Relaxed point defects in ZnC2O4 (P21/c)

Each is one defect in a periodic cell, named by the atoms that it adds and removes. Nearby atoms may have rearranged, and its site needn't be the most stable one. Unless it was free, the lattice is the bulk crystal's, which may come from another functional.

O in place of one Zn atom (C24O49Zn11, charge +1, atomic moments summing to 0.9 μB), loosely relaxed in r2SCAN:
84
Lattice="0 10.2353 0 -7.5971 5.1176 -5.3662 -0.7972 0 10.65" pbc="T T T"
Zn -7.584 10.235 -5.343
O -7.518 11.718 -3.599
O -7.509 6.754 -3.476
O -5.276 11.787 -3.458
O -5.278 6.674 -3.352
C -6.43 12.212 -3.186
C -6.408 7.173 -3.066
C -6.52 13.44 -2.254
C -6.448 8.381 -2.124
O -7.674 13.871 -1.995
O -7.588 8.854 -1.886
O -5.433 3.677 -1.812
O -5.355 8.816 -1.64
O -3.694 6.166 -0.964
O -3.743 11.384 -1.006
O -1.493 1.053 -0.651
O -6.808 6.231 -0.706
O -1.466 6.188 -0.733
O -6.866 11.332 -0.665
C -7.943 5.738 -0.494
C -2.607 5.721 -0.49
C -2.741 10.876 -0.535
Zn -5.315 5.113 -0.053
O -0.636 10.304 0.004
Zn -5.43 10.181 0.062
C -2.757 9.68 0.335
C -8.008 14.72 0.411
C -2.687 4.507 0.468
O -3.829 4.027 0.692
O -3.783 9.112 0.677
O -1.535 9.377 0.706
O -6.917 14.267 0.863
O -1.601 4.075 0.954
O -6.971 9.151 0.968
O -5.198 6.617 1.679
O -5.194 11.688 1.651
O -2.964 6.595 1.925
O -2.962 11.692 1.887
C -4.109 12.145 2.133
C -4.117 7.043 2.171
Zn -6.846 12.716 2.578
Zn -1.482 2.582 2.734
Zn -6.847 7.614 2.675
Zn -1.503 7.466 2.945
C -4.208 3.114 3.091
C -4.2 8.248 3.131
O -5.348 3.58 3.319
O -5.34 8.732 3.347
O -3.125 3.56 3.588
O -3.11 8.683 3.605
O -6.795 6.234 4.26
O -6.758 11.235 4.305
O -1.439 1.068 4.409
O -1.487 6.092 4.432
O -4.527 11.284 4.543
O -4.565 6.172 4.58
C -5.755 5.788 4.749
C -5.669 10.817 4.795
C -0.382 5.688 4.922
Zn -3.096 5.066 5.323
Zn -3.041 10.242 5.341
C -5.851 4.519 5.742
C -0.462 4.463 5.845
C -5.746 9.638 5.792
O -1.6 3.973 6.042
O -1.551 9.116 5.995
O -6.947 14.273 5.955
O -6.886 9.182 6.057
O -4.713 4.135 6.211
O -4.656 9.211 6.279
O -3.007 6.572 7
O -2.992 11.768 7.014
O -0.773 6.495 7.215
O -0.762 1.462 7.261
C -1.892 1.957 7.482
C -1.904 6.993 7.457
Zn -4.614 2.757 7.757
Zn -4.558 7.7 7.968
C -1.956 3.166 8.443
C -1.906 8.217 8.382
O -3.105 3.623 8.693
O -3.035 8.739 8.672
O -0.795 8.614 8.775
O -0.876 3.586 8.941

O in place of one Zn atom (C24O49Zn11, charge -1, atomic moments summing to 0.9 μB), relaxed in r2SCAN:
84
Lattice="0 10.2353 0 -7.5971 5.1176 -5.3662 -0.7972 0 10.65" pbc="T T T"
Zn -7.588 10.258 -5.33
O -7.472 11.728 -3.625
O -5.295 6.642 -3.351
O -7.541 6.662 -3.432
O -5.239 11.75 -3.417
C -6.387 12.214 -3.187
C -6.432 7.113 -3.069
Zn -3.788 7.708 -2.673
C -6.473 13.439 -2.252
C -6.48 8.354 -2.165
O -7.617 13.865 -1.965
O -7.616 8.841 -1.932
O -5.382 3.671 -1.806
O -5.384 8.791 -1.701
O -3.708 6.169 -0.94
O -3.756 11.125 -0.863
O -6.828 6.229 -0.678
O -1.48 6.205 -0.705
O -6.797 11.325 -0.69
O -1.624 1.178 -0.634
C -7.959 5.722 -0.484
C -2.619 5.725 -0.473
C -7.942 10.855 -0.482
C -2.723 10.682 -0.373
O -0.452 0.635 -0.202
Zn -5.318 5.122 -0.008
Zn -5.381 10.14 0.07
C -2.687 4.491 0.45
C -8.023 14.71 0.414
C -2.721 9.446 0.556
O -3.824 3.994 0.659
O -3.907 9.024 0.73
O -1.597 4.058 0.922
O -6.982 9.157 0.934
O -6.931 14.272 0.881
O -1.693 8.987 1.061
O -5.219 6.602 1.664
O -5.238 11.7 1.7
O -3.003 11.647 1.932
O -3.008 6.508 1.999
C -4.142 7.016 2.188
C -4.14 12.134 2.157
Zn -6.87 12.806 2.647
Zn -1.504 2.533 2.735
Zn -6.858 7.574 2.676
Zn -1.51 7.653 2.66
C -4.192 3.136 3.069
C -4.234 8.247 3.118
O -5.321 3.635 3.281
O -5.368 8.753 3.311
O -3.1 3.569 3.541
O -3.149 8.684 3.611
O -6.646 6.148 4.097
O -6.774 11.272 4.343
O -1.456 1.039 4.41
O -1.425 6.188 4.4
O -4.48 6.258 4.576
O -4.543 11.302 4.569
C -5.645 5.747 4.702
C -5.685 10.832 4.811
Zn -3.054 5.193 5.343
Zn -3.061 10.17 5.255
C -5.78 4.544 5.667
C -0.454 4.503 5.808
C -5.759 9.625 5.767
O -6.856 14.262 5.908
O -1.6 4.028 6.009
O -1.563 9.099 5.989
O -6.899 9.163 6.022
O -4.628 4.157 6.17
O -4.668 9.185 6.235
O -2.997 6.604 7.048
O -3.022 11.778 7.002
O -0.797 1.464 7.243
O -0.767 6.536 7.286
C -1.924 1.961 7.472
C -1.899 7.035 7.513
Zn -4.607 2.818 7.658
C -1.972 3.173 8.429
C -1.932 8.282 8.412
O -3.109 3.666 8.657
O -3.075 8.782 8.663
O -0.836 8.721 8.806
O -0.886 3.574 8.931

O in place of one Zn atom (C24O49Zn11, charge -3, atomic moments summing to 0.9 μB), loosely relaxed in r2SCAN:
84
Lattice="0 10.2353 0 -7.5971 5.1176 -5.3662 -0.7972 0 10.65" pbc="T T T"
O -7.489 11.781 -3.679
O -7.48 6.604 -3.497
O -5.267 11.714 -3.432
O -5.25 6.617 -3.31
C -6.401 12.223 -3.214
C -6.41 7.076 -3.078
Zn -3.776 7.724 -2.655
C -6.496 8.32 -2.186
C -6.464 13.418 -2.245
O -7.643 8.782 -1.967
O -7.599 13.883 -1.979
O -5.37 3.597 -1.747
O -5.406 8.787 -1.735
O -3.701 6.073 -0.931
O -3.772 11.246 -0.934
O -6.827 11.386 -0.805
O -1.473 6.099 -0.709
O -6.781 6.174 -0.741
C -2.613 5.633 -0.463
C -7.931 5.724 -0.503
C -2.677 10.953 -0.282
O -1.67 1.405 -0.225
Zn -5.321 5.029 -0.051
Zn -5.332 10.242 -0.1
C -8.013 9.719 0.42
C -2.687 4.438 0.503
C -2.738 9.64 0.551
O -3.825 3.954 0.729
O -3.897 9.118 0.692
O -6.915 9.303 0.872
O -6.951 14.288 0.92
O -1.601 4.029 1.002
O -1.688 9.193 1.05
O -5.207 6.519 1.691
O -5.303 11.774 1.769
O -2.982 6.544 1.919
O -3.097 11.622 2.101
C -4.131 6.997 2.156
C -4.209 12.169 2.268
Zn -1.52 7.804 2.514
Zn -1.498 2.443 2.63
Zn -6.887 12.812 2.675
Zn -6.852 7.424 2.78
C -4.222 8.214 3.105
C -4.237 3.175 3.162
O -5.377 8.667 3.342
O -5.366 3.676 3.385
O -3.131 3.59 3.614
O -3.15 8.675 3.573
O -1.411 1.019 4.344
O -1.459 6.211 4.332
O -6.782 11.178 4.325
O -6.732 6.162 4.351
O -4.515 6.173 4.625
O -4.561 11.28 4.581
C -0.37 5.787 4.804
C -5.687 10.78 4.816
C -5.687 5.717 4.855
Zn -8.381 10.08 5.2
Zn -3.07 5.105 5.363
Zn -3.023 10.472 5.55
C -5.791 4.514 5.83
C -5.735 9.606 5.805
C -0.437 9.634 5.81
O -6.868 9.12 6.048
O -1.583 9.176 6.039
O -1.545 4.128 6.076
O -6.884 14.251 6.059
O -4.645 4.111 6.307
O -4.64 9.217 6.304
O -2.997 1.669 6.901
O -0.658 1.788 6.911
O -2.998 6.619 7.017
O -0.762 6.585 7.207
C -1.901 7.034 7.492
C -1.837 1.779 7.649
Zn -4.529 2.586 7.851
O -1.523 0.681 8.376
C -1.925 3.071 8.52
C -1.937 8.161 8.533
O -3.046 3.614 8.709
O -3.072 8.647 8.811
O -0.837 3.514 9.02
O -0.844 8.501 9.022

O in place of one C atom (C23O49Zn12, charge +2), loosely relaxed in r2SCAN:
84
Lattice="0 10.2353 0 -7.5971 5.1176 -5.3662 -0.7972 0 10.65" pbc="T T T"
Zn -7.59 5.162 -5.326
O -7.539 6.69 -3.658
O -7.534 11.799 -3.592
O -5.314 6.601 -3.364
O -5.309 11.749 -3.371
C -6.444 7.124 -3.186
C -6.448 12.237 -3.13
C -6.506 8.37 -2.279
C -6.516 13.463 -2.189
O -7.64 8.875 -2.083
O -7.652 13.929 -1.914
O -5.417 8.768 -1.767
O -5.424 3.696 -1.735
O -3.675 6.241 -1.024
O -3.704 11.289 -0.981
O -1.474 1.086 -0.753
O -1.446 6.187 -0.747
O -6.854 6.456 -0.73
O -6.83 11.352 -0.697
C -2.604 5.766 -0.531
C -2.617 10.856 -0.501
Zn -5.259 5.23 -0.278
Zn -5.332 10.24 -0.048
C -2.746 4.558 0.405
C -8.024 9.598 0.413
C -2.704 9.661 0.472
O -3.891 4.118 0.648
O -3.842 9.186 0.716
C -8.001 14.119 0.68
O -1.655 4.09 0.863
O -6.936 9.149 0.876
O -6.853 14.146 0.886
O -1.613 9.237 0.959
O -5.23 6.674 1.647
O -5.254 11.713 1.769
O -3.008 6.642 1.912
O -3.012 11.767 1.924
C -4.15 7.11 2.151
C -4.165 12.2 2.188
Zn -1.554 2.779 2.434
Zn -6.833 7.623 2.615
Zn -1.529 7.726 2.624
Zn -6.838 12.549 2.964
C -4.264 3.192 3.116
C -4.233 8.31 3.138
O -5.416 3.617 3.392
O -5.377 8.763 3.381
O -3.172 3.669 3.545
O -3.147 8.76 3.633
O -1.481 1.253 4.33
O -6.778 6.168 4.354
O -1.458 6.185 4.41
O -6.83 11.202 4.436
O -4.549 6.201 4.59
O -4.608 11.335 4.631
C -5.689 5.731 4.831
O -0.405 0.738 4.868
C -0.371 5.733 4.871
C -5.711 10.804 4.889
Zn -3.058 5.105 5.283
Zn -3.128 10.242 5.319
C -5.762 4.52 5.789
C -5.752 9.583 5.806
O -1.564 8.921 5.904
O -1.568 3.993 5.994
O -6.886 9.093 6.021
O -6.907 14.294 6.036
O -4.675 4.069 6.255
O -4.65 9.163 6.275
O -2.939 11.657 6.952
O -2.969 6.593 7.067
O -0.722 1.349 7.262
O -0.738 6.561 7.324
C -1.855 1.852 7.46
C -1.893 7.009 7.575
Zn -4.595 7.706 7.937
Zn -4.583 12.776 7.918
C -1.953 3.086 8.399
C -1.958 8.239 8.508
O -3.088 3.577 8.623
O -3.087 8.755 8.699
O -0.867 3.523 8.887
O -0.856 8.68 8.954
Zn -0.815 4.968 10.573

O in place of one C atom (C23O49Zn12, charge -2), loosely relaxed in r2SCAN:
84
Lattice="0 10.2353 0 -7.5971 5.1176 -5.3662 -0.7972 0 10.65" pbc="T T T"
Zn -7.583 5.244 -5.16
O -7.506 11.644 -3.669
O -7.484 6.492 -3.496
O -5.251 6.516 -3.416
O -5.271 11.635 -3.443
C -6.417 12.094 -3.207
C -6.38 6.916 -3.007
Zn -3.825 7.764 -2.702
Zn -3.819 12.768 -2.657
C -6.498 13.33 -2.296
O -7.64 13.789 -2.069
O -5.342 8.822 -1.972
O -5.416 3.582 -1.86
C -6.397 7.884 -1.795
O -7.606 8.552 -1.766
O -3.615 6.245 -1.121
O -3.706 11.26 -0.979
O -1.409 6.206 -0.77
O -6.79 11.237 -0.807
O -1.487 1.117 -0.659
O -6.139 7.164 -0.67
C -2.58 5.776 -0.587
C -7.93 10.773 -0.57
C -2.626 10.857 -0.46
Zn -5.329 9.93 -0.364
Zn -5.431 5.467 -0.163
Zn -0.061 5.009 0.077
C -2.766 4.592 0.38
C -8.023 9.619 0.432
C -2.699 9.65 0.496
O -3.947 4.213 0.584
O -3.837 9.174 0.731
O -6.912 14.523 0.666
O -1.716 4.1 0.886
O -1.611 9.214 0.972
O -6.942 9.259 0.984
O -5.245 11.829 1.724
O -5.275 6.58 1.781
O -3.041 6.584 1.929
O -3.006 11.854 1.908
C -4.183 7.037 2.209
C -4.158 12.292 2.162
Zn -6.879 7.748 2.455
Zn -1.548 7.592 2.718
Zn -6.834 12.701 2.749
Zn -1.492 2.411 2.993
C -4.242 3.252 3.128
C -4.249 8.245 3.146
O -5.386 8.748 3.343
O -5.395 3.703 3.36
O -3.169 3.683 3.638
O -3.164 8.646 3.644
O -1.429 6.104 4.327
O -6.843 11.23 4.346
O -1.816 11.151 4.343
O -6.803 6.177 4.421
O -4.57 6.207 4.631
O -4.624 11.326 4.635
O -0.503 0.502 4.791
C -5.747 10.81 4.831
C -5.714 5.731 4.869
Zn -3.064 5.123 5.333
Zn -3.143 10.196 5.437
C -5.819 9.557 5.729
C -0.484 9.717 5.654
C -5.769 4.487 5.776
O -6.932 9.034 5.94
O -1.555 9.162 6.02
O -6.905 14.222 5.982
O -1.571 4.051 6.075
O -4.676 4.04 6.236
O -4.71 9.133 6.186
O -2.949 6.687 6.962
O -3.021 11.702 7.108
O -0.721 6.627 7.201
O -0.787 1.439 7.325
C -1.858 7.109 7.444
C -1.918 1.92 7.549
C -1.975 3.164 8.449
C -1.911 8.31 8.408
O -3.043 8.814 8.631
O -3.114 3.651 8.665
O -0.886 3.607 8.911
O -0.821 8.707 8.904

O in place of one C atom (C23O49Zn12, charge -6), loosely relaxed in r2SCAN:
84
Lattice="0 10.2353 0 -7.5971 5.1176 -5.3662 -0.7972 0 10.65" pbc="T T T"
Zn -7.578 5.275 -5.27
O -7.414 6.72 -3.928
O -7.588 11.649 -3.572
O -5.342 11.67 -3.362
C -6.288 6.832 -3.069
C -6.504 12.083 -3.077
Zn -3.845 2.595 -2.664
C -6.434 8.198 -2.36
O -7.595 8.608 -2.128
C -6.579 13.255 -2.13
O -6.468 5.997 -2.011
O -5.369 8.752 -1.877
O -7.694 13.752 -1.859
O -5.468 13.686 -1.675
O -3.757 11.232 -1.054
O -3.733 6.441 -1.019
O -1.537 1.104 -0.776
O -6.829 11.286 -0.714
O -1.523 6.408 -0.635
Zn -5.512 5.29 -0.497
C -2.691 5.959 -0.497
C -2.662 10.856 -0.528
Zn -5.387 10.083 -0.196
Zn -0.087 5.094 0.044
O -7.309 5.425 0.295
C -2.845 4.725 0.385
C -2.721 9.687 0.46
O -4.022 4.305 0.557
O -3.858 9.199 0.718
O -6.873 9.064 0.827
C -7.766 14.572 0.766
O -1.784 4.253 0.869
O -1.633 9.283 0.941
O -6.956 13.627 1.071
O -2.974 12.048 1.508
O -5.264 6.775 1.622
O -5.15 11.619 1.834
O -3.049 6.685 1.953
C -4.068 12.247 2.069
C -4.203 7.141 2.183
Zn -6.882 7.863 2.415
Zn -6.811 12.593 2.749
Zn -1.227 1.891 2.826
C -4.174 3.17 3.091
Zn -1.626 7.517 3.075
C -4.293 8.221 3.261
O -5.337 3.563 3.397
O -3.111 3.67 3.528
O -5.433 8.736 3.462
O -2.216 10.997 3.806
O -3.237 8.518 3.855
O -6.735 6.048 4.279
O -6.83 11.33 4.438
O -1.528 6.137 4.496
O -4.516 6.076 4.56
C -5.675 5.65 4.826
O -4.635 11.575 4.867
C -0.383 5.613 4.966
C -5.71 10.983 4.97
Zn -3.022 4.924 5.208
Zn -2.689 10.635 5.501
C -0.432 4.468 5.728
C -5.772 4.492 5.823
C -5.744 9.734 5.827
O -1.564 3.853 5.978
O -6.871 9.213 6.028
O -6.912 14.257 6.062
O -4.685 4.031 6.295
O -1.45 9.284 6.289
O -4.633 9.351 6.294
O -5.894 6.686 6.93
O -3.008 1.686 7.125
O -2.972 6.678 7.059
O -0.822 1.603 7.55
O -0.831 6.411 7.593
C -1.902 7.05 7.628
C -1.936 2.18 7.668
Zn -4.562 7.815 7.724
C -2.053 3.391 8.476
C -1.943 8.333 8.481
O -3.084 8.855 8.632
O -3.233 3.836 8.726
O -0.965 3.847 9
O -0.879 8.724 9.037

O in place of one C atom (C23O49Zn12, charge +1, atomic moments summing to 0.9 μB), loosely relaxed in r2SCAN:
84
Lattice="0 10.2353 0 -7.5971 5.1176 -5.3662 -0.7972 0 10.65" pbc="T T T"
Zn -7.588 5.178 -5.319
O -7.524 6.691 -3.674
O -7.525 11.758 -3.618
O -5.302 6.596 -3.369
O -5.296 11.714 -3.392
C -6.433 7.116 -3.187
C -6.438 12.196 -3.154
C -6.507 8.359 -2.276
C -6.505 13.419 -2.21
O -7.639 8.872 -2.086
O -7.639 13.878 -1.932
O -5.411 3.652 -1.758
O -5.418 8.763 -1.769
O -3.666 6.243 -1.024
O -3.712 11.282 -0.976
O -6.82 6.433 -0.784
O -1.485 1.093 -0.736
O -1.441 6.184 -0.727
O -6.83 11.337 -0.704
C -2.602 5.764 -0.522
C -2.625 10.855 -0.492
Zn -5.28 5.231 -0.33
Zn -5.334 10.227 -0.05
C -2.759 4.555 0.413
C -8.028 9.597 0.426
C -2.704 9.654 0.474
O -3.914 4.127 0.636
O -3.84 9.174 0.713
C -8.011 14.153 0.659
O -1.68 4.078 0.889
O -6.94 9.154 0.895
O -6.864 14.147 0.88
O -1.611 9.232 0.959
O -5.24 6.676 1.675
O -5.268 11.717 1.763
O -3.016 6.636 1.926
O -3.027 11.77 1.907
C -4.157 7.109 2.168
C -4.176 12.206 2.174
Zn -1.549 2.723 2.495
Zn -6.841 7.636 2.621
Zn -1.528 7.716 2.618
Zn -6.846 12.554 2.96
C -4.278 3.2 3.101
C -4.233 8.32 3.14
O -5.427 3.633 3.376
O -5.379 8.777 3.381
O -3.185 3.67 3.536
O -3.148 8.775 3.622
O -1.505 1.252 4.321
O -6.775 6.18 4.368
O -1.457 6.171 4.406
O -6.831 11.2 4.431
O -4.548 6.208 4.602
O -4.611 11.364 4.623
O -0.39 0.698 4.838
C -5.688 5.735 4.84
C -0.37 5.72 4.87
C -5.705 10.816 4.881
Zn -3.058 5.097 5.281
Zn -3.064 10.354 5.288
C -5.762 4.514 5.784
C -5.728 9.595 5.796
O -1.576 8.939 5.901
O -1.573 3.999 6.016
O -6.856 9.091 6.018
O -6.906 14.285 6.025
O -4.673 4.059 6.245
O -4.618 9.193 6.257
O -2.944 11.678 6.988
O -2.972 6.6 7.068
O -0.729 1.357 7.315
O -0.742 6.565 7.32
C -1.856 1.87 7.499
C -1.894 7.015 7.572
Zn -4.59 7.723 7.923
Zn -4.582 12.773 7.92
C -1.962 3.105 8.426
C -1.959 8.245 8.507
O -3.096 3.599 8.645
O -3.087 8.761 8.704
O -0.877 3.542 8.92
O -0.858 8.682 8.955
Zn -0.816 4.965 10.626

O in place of one C atom (C23O49Zn12, charge -1, atomic moments summing to 0.9 μB), loosely relaxed in r2SCAN:
84
Lattice="0 10.2353 0 -7.5971 5.1176 -5.3662 -0.7972 0 10.65" pbc="T T T"
Zn -7.591 5.182 -5.265
O -7.504 11.669 -3.662
O -7.483 6.52 -3.588
O -5.247 6.533 -3.438
O -5.27 11.646 -3.422
C -6.415 12.116 -3.197
C -6.392 6.929 -3.083
Zn -3.813 12.787 -2.667
C -6.497 13.351 -2.282
O -7.638 13.804 -2.046
C -6.473 7.878 -1.858
O -5.415 3.606 -1.842
O -7.621 8.555 -1.834
O -5.346 8.697 -1.808
O -3.636 6.2 -1.05
O -3.725 11.238 -0.979
O -1.418 6.18 -0.752
O -6.803 11.228 -0.817
O -1.5 1.094 -0.689
O -6.226 7.108 -0.691
C -7.946 10.778 -0.559
C -2.575 5.739 -0.539
C -2.636 10.835 -0.475
Zn -5.334 10.028 -0.23
Zn -5.341 5.343 -0.148
Zn -0.039 5.017 0.097
C -2.732 4.551 0.434
C -2.711 9.631 0.485
O -3.899 4.137 0.641
O -6.891 14.596 0.633
O -3.848 9.154 0.729
O -1.67 4.08 0.94
O -6.953 9.236 0.984
O -1.618 9.2 0.955
O -5.264 6.621 1.725
O -5.275 11.783 1.714
O -3.035 6.596 1.923
O -3.036 11.811 1.866
C -4.183 12.25 2.139
C -4.175 7.061 2.187
Zn -6.875 7.721 2.565
Zn -1.549 7.628 2.692
Zn -1.533 2.451 2.841
Zn -6.851 12.637 2.814
C -4.265 3.214 3.105
C -4.239 8.256 3.151
O -5.415 3.665 3.349
O -5.379 8.743 3.375
O -3.185 3.654 3.592
O -3.153 8.671 3.637
O -1.776 1.043 4.346
O -1.438 6.102 4.326
O -6.795 6.162 4.372
O -6.844 11.205 4.368
O -4.565 6.196 4.595
O -4.624 11.321 4.626
O -0.471 0.585 4.73
C -5.707 5.717 4.831
C -5.738 10.799 4.847
Zn -3.066 5.102 5.283
Zn -3.115 10.273 5.428
C -0.455 9.801 5.628
C -5.764 4.486 5.759
C -0.438 4.508 5.822
C -5.786 9.576 5.783
O -6.901 9.064 6.026
O -1.525 9.255 5.99
O -6.899 14.224 5.976
O -1.586 4.067 6.09
O -4.672 4.048 6.227
O -4.676 9.165 6.247
O -2.956 6.698 6.959
O -3.01 11.738 7.099
O -0.726 6.65 7.195
O -0.777 1.472 7.304
C -1.866 7.12 7.442
C -1.908 1.948 7.547
Zn -4.588 7.719 7.906
C -1.931 8.306 8.426
C -1.985 3.167 8.481
O -3.123 3.651 8.707
O -3.067 8.793 8.653
O -0.844 8.706 8.931
O -0.894 3.593 8.96

O in place of one C atom (C23O49Zn12, charge -5, atomic moments summing to 0.7 μB), loosely relaxed in r2SCAN:
84
Lattice="0 10.2353 0 -7.5971 5.1176 -5.3662 -0.7972 0 10.65" pbc="T T T"
Zn -7.575 5.307 -5.256
O -7.417 6.744 -3.925
O -7.601 11.702 -3.582
O -5.367 11.684 -3.37
C -6.295 6.855 -3.059
C -6.513 12.129 -3.105
Zn -3.863 12.822 -2.69
C -6.432 8.201 -2.311
C -6.57 13.295 -2.125
O -6.465 5.994 -2.019
O -7.596 8.593 -2.046
O -5.367 8.752 -1.822
O -7.687 13.764 -1.835
O -5.453 13.707 -1.686
O -3.755 11.244 -1.079
O -3.716 6.45 -1.032
O -1.536 1.128 -0.794
O -6.823 11.219 -0.771
O -1.504 6.394 -0.669
Zn -5.514 5.328 -0.467
C -2.677 5.966 -0.509
C -2.663 10.874 -0.546
Zn -5.365 10.097 -0.158
Zn -0.081 5.136 0.081
O -7.306 5.424 0.317
C -2.835 4.746 0.393
C -2.694 9.709 0.456
O -4.011 4.33 0.562
O -3.829 9.222 0.726
C -7.762 14.559 0.752
O -1.772 4.272 0.872
O -6.919 9.114 0.916
O -1.604 9.307 0.932
O -6.944 13.614 1.03
O -2.981 12.069 1.475
O -5.253 6.803 1.613
O -5.152 11.62 1.799
O -3.035 6.709 1.935
C -4.072 12.25 2.049
C -4.189 7.158 2.179
Zn -6.876 7.802 2.468
Zn -6.804 12.612 2.723
Zn -1.231 1.887 2.831
C -4.163 3.16 3.091
Zn -1.615 7.547 3.061
C -4.294 8.219 3.277
O -5.326 3.556 3.391
O -3.103 3.656 3.548
O -5.435 8.73 3.487
O -2.254 10.995 3.783
O -3.238 8.499 3.88
O -6.743 6.068 4.274
O -1.499 6.081 4.441
O -6.839 11.318 4.424
O -4.525 6.078 4.551
C -5.685 5.661 4.825
C -0.373 5.594 4.926
O -4.648 11.569 4.869
C -5.721 10.973 4.961
Zn -3.048 4.918 5.195
Zn -2.757 10.498 5.45
C -5.782 4.505 5.827
C -0.45 4.478 5.789
C -5.766 9.73 5.828
O -1.595 3.94 6.085
O -6.895 9.223 6.052
O -6.922 14.273 6.066
O -4.695 4.038 6.301
O -4.656 9.345 6.295
O -1.446 9.252 6.264
O -5.903 6.709 6.932
O -2.957 6.679 7.032
O -3.01 1.636 7.131
O -0.806 6.412 7.542
O -0.827 1.554 7.552
C -1.882 7.047 7.591
C -1.942 2.087 7.661
Zn -4.559 7.804 7.748
C -2.054 3.333 8.525
C -1.933 8.322 8.457
O -3.07 8.852 8.619
O -3.212 3.789 8.724
O -0.976 3.776 9.014
O -0.864 8.711 9.002
